Relaxed structures: amorphous Zr61Si31Cu8

A learned potential made each cell by melting and quenching, and DFT then relaxed it at 0 K.

A cell of the glass, with its volume free (8 Cu, 31 Si and 61 Zr atoms), relaxed in r2SCAN:
100
Lattice="12.4515 0 0 0 12.4515 0 0 0 12.4515" pbc="T T T"
Zr 8.137 5.292 0.026
Zr 4.969 4.219 0.061
Si 0.919 9.907 0.083
Zr 4.896 7.228 0.173
Si 2.539 5.311 0.419
Cu 11.291 11.211 0.432
Zr 0.774 7.267 0.665
Zr 2.002 12.382 0.711
Zr 8.365 0.185 0.904
Zr 9.832 2.897 1.008
Si 0.302 2.191 1.306
Zr 6.91 9.821 1.302
Si 3.839 2.092 1.465
Si 10.564 5.888 1.453
Zr 3.175 9.275 1.681
Cu 2.034 3.715 2.013
Zr 5.12 12.174 1.987
Zr 8.125 7.442 2.106
Zr 6.78 2.505 2.182
Si 6.11 5.431 2.236
Si 9.657 10.21 2.354
Zr 11.183 0.384 2.644
Cu 0.491 5.619 2.739
Zr 0.215 10.265 2.685
Zr 3.327 6.274 2.832
Si 5.414 8.165 2.767
Si 1.197 7.869 3.183
Zr 8.753 4.858 3.292
Si 2.815 11.273 3.342
Zr 1.971 1.372 3.455
Si 9.267 2.114 3.581
Zr 10.831 7.626 3.556
Zr 11.708 3.473 3.662
Zr 4.477 3.634 3.766
Cu 5.27 10.284 3.933
Zr 7.959 12.145 3.978
Zr 7.632 9.207 4.529
Cu 1.88 4.023 4.644
Zr 5.722 6.664 4.874
Zr 3.061 8.855 4.937
Si 6.836 4.162 5.002
Si 0.227 9.006 5.065
Si 10.712 5.484 5.235
Zr 10.504 10.525 5.186
Zr 1.058 11.657 5.422
Si 3.386 5.643 5.529
Zr 0.845 6.415 5.454
Zr 10.869 0.987 5.664
Zr 6.137 1.662 5.656
Si 0.773 2.283 5.713
Zr 3.979 11.933 5.69
Si 3.319 2.175 5.935
Zr 8.312 6.491 5.931
Zr 9.023 3.309 6.303
Cu 5.318 9.112 6.443
Zr 10.824 7.736 6.958
Zr 6.467 11.386 7.149
Si 8.377 0.781 7.168
Zr 11.914 4.064 7.198
Zr 5.241 4.406 7.168
Si 7.789 8.891 7.253
Si 11.858 11.685 7.532
Zr 0.703 9.325 7.618
Zr 2.295 4.042 7.733
Cu 6.309 7.164 7.729
Zr 3.555 7.3 7.658
Si 9.828 5.428 8.008
Zr 1.216 1.113 8.134
Si 0.976 6.555 8.098
Cu 7.627 5.053 8.246
Zr 9.481 10.732 8.195
Zr 4.202 1.341 8.33
Zr 3.319 10.55 8.525
Zr 10.625 1.406 8.587
Zr 6.899 2.672 9.023
Zr 8.779 7.429 9.418
Si 5.501 11.849 9.647
Si 11.031 8.927 9.669
Si 0.079 3.365 9.788
Si 4.363 3.634 9.807
Zr 6.412 9.351 9.796
Zr 11.57 6.163 9.952
Zr 5.945 5.983 10.075
Zr 8.084 0.405 10.169
Zr 9.668 3.707 10.178
Si 4.043 8.096 10.161
Zr 0.065 11.209 10.247
Zr 2.543 5.635 10.307
Zr 1.354 8.38 10.339
Si 2.532 0.187 10.399
Zr 9.11 10.408 11.293
Zr 11.471 1.254 11.5
Zr 2.237 2.725 11.46
Zr 5.012 1.302 11.585
Zr 3.794 10.455 11.555
Si 7.631 7.898 11.818
Si 6.386 11.455 11.842
Si 7.494 2.651 11.871
Zr 12.27 4.442 12.369
Zr 10.669 8.393 12.436

A cell of the glass, with its volume free (8 Cu, 31 Si and 61 Zr atoms), relaxed in r2SCAN:
100
Lattice="12.4733 0 0 0 12.4733 0 0 0 12.4733" pbc="T T T"
Zr 8.461 9.791 0.011
Si 8.667 0.001 0.123
Zr 4.455 7.537 0.223
Si 11.419 2.628 0.323
Si 11.133 9.506 0.316
Zr 11.244 12.357 1.014
Zr 6.121 12.268 1.061
Zr 7.56 7.068 1.204
Si 1.455 12.09 1.208
Zr 3.404 10.231 1.486
Si 7.437 4.109 1.568
Zr 10.125 4.736 1.568
Zr 2.803 5.197 1.651
Zr 5.026 2.72 1.782
Si 0.276 6.426 1.76
Si 6.139 9.513 1.761
Zr 1.387 2.192 1.939
Si 5.416 5.496 1.986
Cu 2.195 7.894 2.088
Si 3.733 0.373 2.313
Zr 8.524 1.623 2.475
Zr 10.455 7.728 2.497
Zr 8.923 10.879 2.475
Zr 0.155 9.846 2.682
Si 11.155 2.342 2.811
Zr 4.765 7.695 3.348
Cu 6.14 0.771 3.604
Zr 12.265 4.71 3.673
Zr 7.508 5.569 3.81
Si 2.258 3.803 3.998
Si 2.59 9.351 3.98
Zr 1.701 12.04 4.003
Cu 6.619 3.085 4.073
Zr 7.706 8.56 4.117
Zr 4.993 10.897 4.052
Zr 11.044 12.371 4.066
Zr 1.849 6.681 4.534
Si 10.35 9.703 4.513
Si 10.095 5.877 4.582
Zr 4.583 4.82 4.736
Zr 3.721 1.626 4.882
Zr 9.489 3.26 4.922
Zr 8.036 11.544 4.98
Zr 0.206 2.131 5.231
Si 6.059 6.952 5.747
Cu 9.621 0.931 6.104
Zr 11.325 7.713 6.22
Zr 6.839 1.596 6.274
Zr 3.969 8.728 6.31
Si 3.364 11.707 6.292
Zr 1.233 9.929 6.365
Cu 6.776 4.335 6.471
Si 8.836 9.237 6.489
Zr 2.011 4.305 6.718
Zr 8.559 6.34 6.734
Si 5.673 11.15 6.754
Zr 11.386 4.492 6.915
Zr 10.966 10.932 6.985
Si 4.525 3.144 7.112
Si 1.553 7.267 7.157
Zr 1.8 1.085 7.587
Si 8.915 3.395 7.682
Zr 4.699 5.779 7.865
Zr 8.159 11.681 7.923
Zr 6.409 8.643 8.063
Zr 11.148 1.369 8.183
Zr 4.622 0.751 8.422
Si 10.614 6.378 8.741
Zr 3.04 10.911 8.946
Si 0.298 11.611 8.937
Si 0.528 3.247 8.974
Zr 9.363 8.63 8.961
Zr 6.499 3.061 9.089
Zr 12.433 8.825 9.059
Zr 0.722 5.882 9.361
Zr 3.056 8.001 9.36
Si 8.823 1.549 9.464
Zr 7.886 5.74 9.464
Zr 3.193 3.389 9.623
Si 7.704 10.18 10.008
Si 5.421 7.012 10.168
Zr 10.483 3.88 10.26
Zr 10.247 11.317 10.261
Zr 6.785 0.038 10.548
Zr 0.723 1.314 11.032
Cu 7.396 7.828 11.049
Cu 3.04 5.774 11.059
Cu 10.323 1.276 11.257
Zr 5.467 9.888 11.31
Si 5.203 2.129 11.364
Si 2.965 9.618 11.438
Zr 10.514 7.051 11.492
Zr 0.684 10.763 11.539
Zr 3.484 0.089 11.812
Zr 5.616 4.792 11.764
Si 8.561 5.136 11.926
Zr 7.875 2.542 11.968
Zr 0.69 4.553 12
Zr 1.098 7.734 12.064
Si 3.027 3.011 12.311

A cell of the glass, with its volume free (8 Cu, 31 Si and 61 Zr atoms), relaxed in r2SCAN:
100
Lattice="12.4427 0 0 0 12.4427 0 0 0 12.4427" pbc="T T T"
Si 10.04 5.431 0.042
Zr 12.4 7.101 0.026
Si 7.761 8.082 0.283
Si 6.877 3.013 0.366
Si 1.589 4.666 0.421
Zr 5.184 7.273 0.406
Cu 2.452 8.022 0.436
Si 1.525 11.729 0.439
Zr 3.693 0.757 0.89
Zr 9.51 2.794 0.911
Zr 6.504 10.603 1.047
Zr 7.515 5.488 1.22
Zr 4.356 3.948 1.268
Si 11.57 9.408 1.322
Si 8.834 12.22 1.29
Si 11.601 1.489 1.96
Zr 11.825 4.824 1.96
Zr 9.806 7.347 2.048
Si 4.235 9.164 2.008
Zr 6.463 0.984 2.05
Cu 10.958 11.544 2.168
Cu 9.168 9.882 2.343
Zr 1.654 9.696 2.355
Zr 2.485 6.265 2.484
Zr 1.707 2.954 2.599
Si 0.023 7.481 2.765
Zr 6.738 8.353 2.871
Si 5.316 5.882 2.95
Zr 1.037 0.057 3.24
Cu 9.188 1.29 3.152
Si 9.344 4.553 3.316
Si 4.102 2.014 3.363
Zr 6.864 3.416 3.512
Zr 4.473 11.477 3.47
Zr 7.788 11.389 4.028
Zr 11.451 9.636 4.183
Zr 11.387 2.749 4.303
Si 10.691 12.28 4.377
Si 1.03 4.72 4.467
Si 8.909 8.59 4.547
Zr 11.009 6.16 4.63
Zr 4.137 8.068 4.641
Zr 7.458 6.164 4.753
Zr 3.985 4.514 5.033
Cu 1.74 10.427 4.974
Zr 1.116 7.532 5.379
Zr 5.58 1.382 5.498
Zr 1.941 1.951 5.664
Zr 8.887 1.219 5.86
Zr 4.012 11.088 6.174
Zr 9.292 4.158 6.34
Zr 6.684 8.999 6.267
Si 6.521 3.905 6.37
Zr 9.473 10.663 6.473
Zr 12.277 12.079 6.543
Si 5.361 6.555 6.587
Si 6.889 11.796 6.634
Si 11.414 2.221 6.876
Zr 9.929 7.521 6.938
Si 11.989 9.291 6.859
Zr 12.434 4.781 7.031
Si 2.609 3.916 7.41
Zr 2.841 6.775 7.543
Si 2.288 0.072 7.792
Zr 4.181 1.895 8.025
Zr 1.943 9.86 8.037
Zr 7.554 6.134 8.1
Zr 7.318 1.842 8.306
Si 8.271 8.869 8.48
Cu 10.365 3.177 8.732
Zr 5.03 4.709 8.738
Si 10.227 5.473 8.69
Cu 8.055 11.391 8.701
Zr 10.251 0.484 8.792
Zr 5.206 11.538 8.804
Zr 0.809 2.148 8.883
Zr 0.06 7.299 8.972
Zr 5.057 8.152 8.971
Si 1.582 5.01 9.222
Zr 10.727 10.003 9.168
Si 0.334 11.841 9.349
Si 2.458 8.24 9.933
Zr 2.756 0.131 10.524
Zr 8.379 4.087 10.594
Zr 9.54 7.265 10.57
Zr 5.461 2.095 10.7
Cu 6.812 6.632 10.737
Zr 6.93 9.672 10.677
Zr 11.931 4.554 10.813
Si 10.536 2.221 10.873
Zr 2.895 3.149 10.872
Zr 3.14 6.066 11.121
Zr 8.101 0.575 11.239
Zr 0.599 9.784 11.247
Si 5.668 4.768 11.482
Si 5.424 11.997 11.478
Zr 3.732 9.907 11.71
Zr 11.272 12.317 12.003
Zr 9.529 10.046 12.117
Zr 0.703 1.977 12.298

A cell of the glass, with its volume free (8 Cu, 31 Si and 61 Zr atoms), relaxed in r2SCAN:
100
Lattice="12.4443 0 0 0 12.4443 0 0 0 12.4443" pbc="T T T"
Cu 9.095 1.223 0.075
Si 7.768 8.155 0.051
Zr 3.165 6.659 0.219
Zr 10.305 6.938 0.286
Si 11.685 2.517 0.586
Zr 0.55 9.086 0.603
Zr 8.05 10.813 0.57
Cu 4.565 3.97 0.701
Zr 11.076 12.115 0.651
Zr 6.671 5.815 0.925
Si 1.334 11.799 0.915
Zr 6.82 2.24 1.111
Zr 3.43 9.717 1.198
Si 0.636 6.445 1.252
Si 10.398 9.528 1.266
Zr 3.447 1.088 1.514
Zr 2.06 3.829 1.626
Zr 5.553 11.783 2.083
Cu 10.048 2.058 2.246
Si 9.107 5.618 2.212
Zr 5.775 8.436 2.187
Zr 11.512 4.564 2.421
Cu 8.556 0.207 2.481
Cu 12.399 10.457 2.725
Zr 8.531 8.193 2.87
Zr 4.053 5.862 2.994
Zr 0.171 1.378 3.052
Zr 11.491 7.694 3.131
Zr 2.199 8.342 3.337
Zr 8.08 3.496 3.443
Zr 4.904 3.028 3.609
Si 1.265 5.825 3.631
Zr 2.078 11.426 3.61
Si 6.762 6.242 3.668
Si 6.867 1.143 3.786
Zr 10.129 10.6 3.841
Si 4.467 10.061 3.935
Si 2.651 1.582 4.06
Zr 7.171 10.746 4.329
Si 10.969 3.172 4.519
Cu 4.789 7.925 4.918
Zr 9.125 5.527 5.047
Zr 4.736 0.116 5.121
Zr 9.433 0.769 5.093
Si 12.125 12.139 5.141
Zr 1.871 3.807 5.296
Si 10.055 8.12 5.332
Zr 5.33 5.172 5.705
Zr 11.896 5.825 5.72
Si 2.783 9.933 5.767
Zr 0.055 9.418 5.854
Zr 7.331 7.808 5.959
Zr 2.464 7.072 6.074
Cu 9.489 3.184 6.237
Zr 6.93 2.525 6.316
Zr 2.01 0.202 6.549
Si 4.186 2.65 6.504
Si 7.081 12.173 6.762
Zr 11.97 2.188 6.908
Zr 5.342 9.996 6.899
Zr 8.998 10.194 6.936
Si 3.225 4.942 7.442
Si 7.474 5.378 7.441
Zr 11.407 11.755 7.739
Si 0.423 7.416 7.791
Zr 9.975 7.142 7.952
Zr 9.081 0.939 8.145
Zr 5.22 7.016 8.152
Zr 5.032 0.773 8.269
Zr 0.16 4.829 8.476
Zr 2.112 9.613 8.453
Si 11.631 9.327 8.623
Zr 9.424 3.937 8.692
Si 7.512 8.647 8.696
Zr 2.413 2.782 8.798
Zr 5.465 3.992 8.816
Si 0.721 0.735 9.003
Si 4.442 10.675 9.259
Cu 2.761 12.415 9.438
Zr 2.671 6.438 9.58
Zr 7.071 11.253 9.648
Zr 7.684 1.853 10.347
Zr 11.137 1.914 10.333
Si 10.488 5.743 10.34
Zr 7.769 6.288 10.257
Zr 0.133 7.614 10.483
Zr 9.589 9.269 10.558
Si 9.665 12.041 10.626
Zr 0.257 11.014 10.697
Si 5.116 5.969 10.846
Zr 5.473 8.67 11.029
Zr 4.58 1.96 11.08
Si 2.527 8.87 11.088
Si 2.872 4.133 11.29
Si 6.531 3.995 11.415
Zr 0.19 4.668 11.615
Zr 3.643 11.491 11.625
Zr 1.463 1.55 11.677
Si 6.262 0.067 11.981
Zr 9.278 3.979 12.348

A cell of the glass, with its volume free (8 Cu, 31 Si and 61 Zr atoms), relaxed in r2SCAN:
100
Lattice="12.4408 0 0 0 12.4408 0 0 0 12.4408" pbc="T T T"
Zr 9.357 11.07 0.089
Zr 8.846 7.349 0.189
Cu 6.088 6.942 0.362
Zr 6.8 0.198 0.782
Zr 1.596 4.823 0.872
Si 3.587 9.978 0.902
Zr 1.851 12.263 0.937
Zr 1.218 8.648 0.986
Zr 10.01 4.281 1.171
Si 7.245 3.016 1.489
Zr 6.239 9.646 1.474
Cu 11.483 7.011 1.591
Si 2.786 2.447 1.733
Si 7.649 5.495 1.719
Zr 3.721 7.226 1.743
Si 11.579 12.06 1.748
Zr 4.893 4.703 1.944
Si 4.444 12.034 1.927
Zr 0.091 2.245 2.143
Zr 9.406 1.354 2.162
Zr 10.776 9.542 2.682
Si 8.245 11.309 2.659
Cu 12.248 5.142 2.908
Cu 6.58 7.025 2.929
Cu 8.304 8.765 3.031
Si 0.815 10.627 2.996
Zr 5.258 2.073 3.177
Zr 9.737 6.534 3.506
Zr 3.422 9.777 3.636
Zr 2.388 0.407 3.85
Zr 2.223 4.097 3.878
Zr 0.921 7.538 3.973
Zr 7.472 4.261 4.097
Si 6.103 8.983 4.13
Zr 10.607 3.506 4.254
Zr 5.708 11.878 4.449
Zr 11.285 12.34 4.443
Si 0.556 2.097 4.869
Cu 4.716 4.083 4.908
Zr 4.669 6.744 4.885
Zr 8.44 1.329 4.987
Zr 8.475 10.41 5.144
Zr 0.851 10.145 5.607
Si 2.161 6.005 5.755
Zr 7.827 7.33 5.789
Si 3.289 11.404 6.022
Si 2.9 8.398 6.129
Zr 10.627 8.884 6.087
Zr 3.212 2 6.25
Si 10.614 6.214 6.314
Zr 6.109 2.436 6.421
Si 10.796 1.879 6.517
Zr 0.266 4.164 6.585
Si 6.277 5.197 6.615
Zr 5.578 9.755 6.616
Si 7.274 12.145 6.794
Zr 9.01 4.12 6.996
Zr 0.837 0.36 7.062
Zr 10.223 11.755 7.428
Zr 0.533 7.329 7.544
Zr 3.589 4.84 7.599
Si 8.361 9.307 7.724
Zr 4.93 12.392 8.021
Si 12.288 10.001 8.092
Si 1.649 2.712 8.415
Zr 5.591 7.321 8.431
Zr 8.283 1.64 8.464
Zr 2.674 10.013 8.512
Si 11.18 5.199 8.565
Zr 9.026 6.865 8.817
Si 2.572 0.435 9.222
Zr 11.441 2.36 9.162
Zr 6.588 4.1 9.247
Si 2.871 7.076 9.25
Si 5.271 9.971 9.321
Zr 4.153 2.561 9.383
Zr 7.552 11.449 9.524
Zr 1.212 4.938 9.809
Zr 10.205 9.618 9.865
Zr 0.224 11.878 9.988
Si 9.993 0.072 10.062
Si 6.259 1.232 10.343
Zr 0.665 8.564 10.336
Zr 9.361 4.389 10.464
Si 6.977 6.395 10.615
Zr 7.279 9.062 10.887
Zr 4.326 5.299 11.06
Zr 11.443 6.375 11.249
Zr 4.159 8.485 11.229
Zr 4.368 11.858 11.191
Zr 1.789 2.17 11.316
Si 2.125 10.399 11.426
Zr 8.502 1.899 11.632
Si 12.018 3.76 11.732
Si 2.131 6.768 11.697
Zr 11.393 1.197 12.095
Cu 7.02 4.547 12.106
Cu 12.162 10.753 12.29
Zr 4.898 2.392 12.396
Si 11.074 8.78 12.387

A cell of the glass, with its volume free (8 Cu, 31 Si and 61 Zr atoms), relaxed in r2SCAN:
100
Lattice="12.4881 0 0 0 12.4881 0 0 0 12.4881" pbc="T T T"
Si 5.695 5.176 0.065
Si 11.884 5.567 0.096
Zr 7.382 7.408 0.254
Si 5.099 9.225 0.373
Zr 5.509 2.216 0.46
Cu 10.312 7.221 0.797
Cu 1.459 6.05 0.936
Zr 0.484 3.336 1.184
Si 8.303 2.282 1.31
Zr 3.561 4.335 1.299
Zr 0.272 11.604 1.326
Cu 10.897 1.608 1.454
Zr 9.796 4.584 1.468
Zr 2.74 1.326 1.635
Si 11.525 9.134 1.889
Zr 7.149 10.285 1.887
Zr 4.183 11.229 2.101
Zr 1.888 8.961 2.216
Zr 9.799 11.727 2.372
Zr 6.887 4.448 2.53
Si 2.703 6.388 2.815
Zr 12.164 6.505 2.847
Zr 4.861 8.057 2.871
Zr 9.16 8.281 2.9
Zr 6.778 0.593 3.059
Si 4.781 2.736 3.156
Si 1.926 11.688 3.502
Si 11.568 3.81 3.556
Zr 0.278 1.279 3.674
Zr 9.462 2.065 3.87
Zr 1.792 4.021 4.016
Zr 12.232 10.281 4.175
Si 5.727 10.693 4.281
Zr 9.424 5.278 4.475
Zr 3.897 0.649 4.713
Zr 4.646 5.078 4.669
Zr 6.891 7.436 4.688
Zr 8.488 10.706 4.951
Zr 3.149 9.958 5.077
Si 10.85 12.426 5.109
Zr 1.698 7.157 5.16
Zr 6.593 2.523 5.358
Si 12.04 5.417 5.397
Zr 10.969 7.9 5.352
Si 4.398 7.561 5.69
Si 2.087 2.32 6.147
Cu 7.328 5.058 6.103
Si 6.225 12.422 6.131
Zr 11.734 2.568 6.172
Zr 1.239 12.155 6.347
Si 9.071 3.235 6.374
Si 0.752 9.322 6.491
Zr 8.606 8.024 6.792
Zr 8.853 0.627 6.893
Zr 5.874 9.699 6.931
Si 5.334 4.041 7.248
Zr 10.899 10.426 7.185
Zr 2.884 4.986 7.29
Cu 0.324 4.808 7.41
Zr 9.894 5.46 7.608
Zr 4.317 1.549 7.729
Zr 2.994 8.429 7.73
Zr 5.865 6.636 7.78
Si 8.326 10.603 7.753
Cu 3.788 11.156 8.124
Si 11.988 0.432 8.31
Zr 12.448 7.39 8.352
Zr 7.479 3.329 8.538
Zr 10.311 2.469 8.836
Si 2.113 0.16 8.875
Zr 1.345 2.676 8.945
Zr 0.846 10.336 9.104
Zr 6.506 11.907 9.213
Si 11.77 4.66 9.406
Si 7.84 5.966 9.53
Si 3.767 6.561 9.547
Zr 8.072 8.709 9.631
Zr 9.918 11.76 9.731
Si 10.903 9.1 9.908
Zr 4.807 9.234 10.079
Zr 4.498 4.039 10.184
Si 6.156 1.915 10.302
Si 2.123 8.149 10.256
Cu 5.895 6.586 10.618
Zr 1.479 5.352 10.74
Zr 10.2 6.459 10.701
Zr 3.797 0.687 10.766
Zr 0.535 0.813 11.176
Si 12.046 10.776 11.366
Zr 7.824 3.947 11.546
Zr 10.839 3.062 11.575
Cu 7.098 10.121 11.561
Si 2.467 2.837 11.721
Zr 7.841 0.344 11.939
Zr 2.516 10.437 11.901
Zr 0.207 8.212 12.048
Si 5.36 11.496 12.101
Si 10.567 12.479 12.268
Zr 3.629 7.099 12.357
Zr 9.65 9.754 12.357
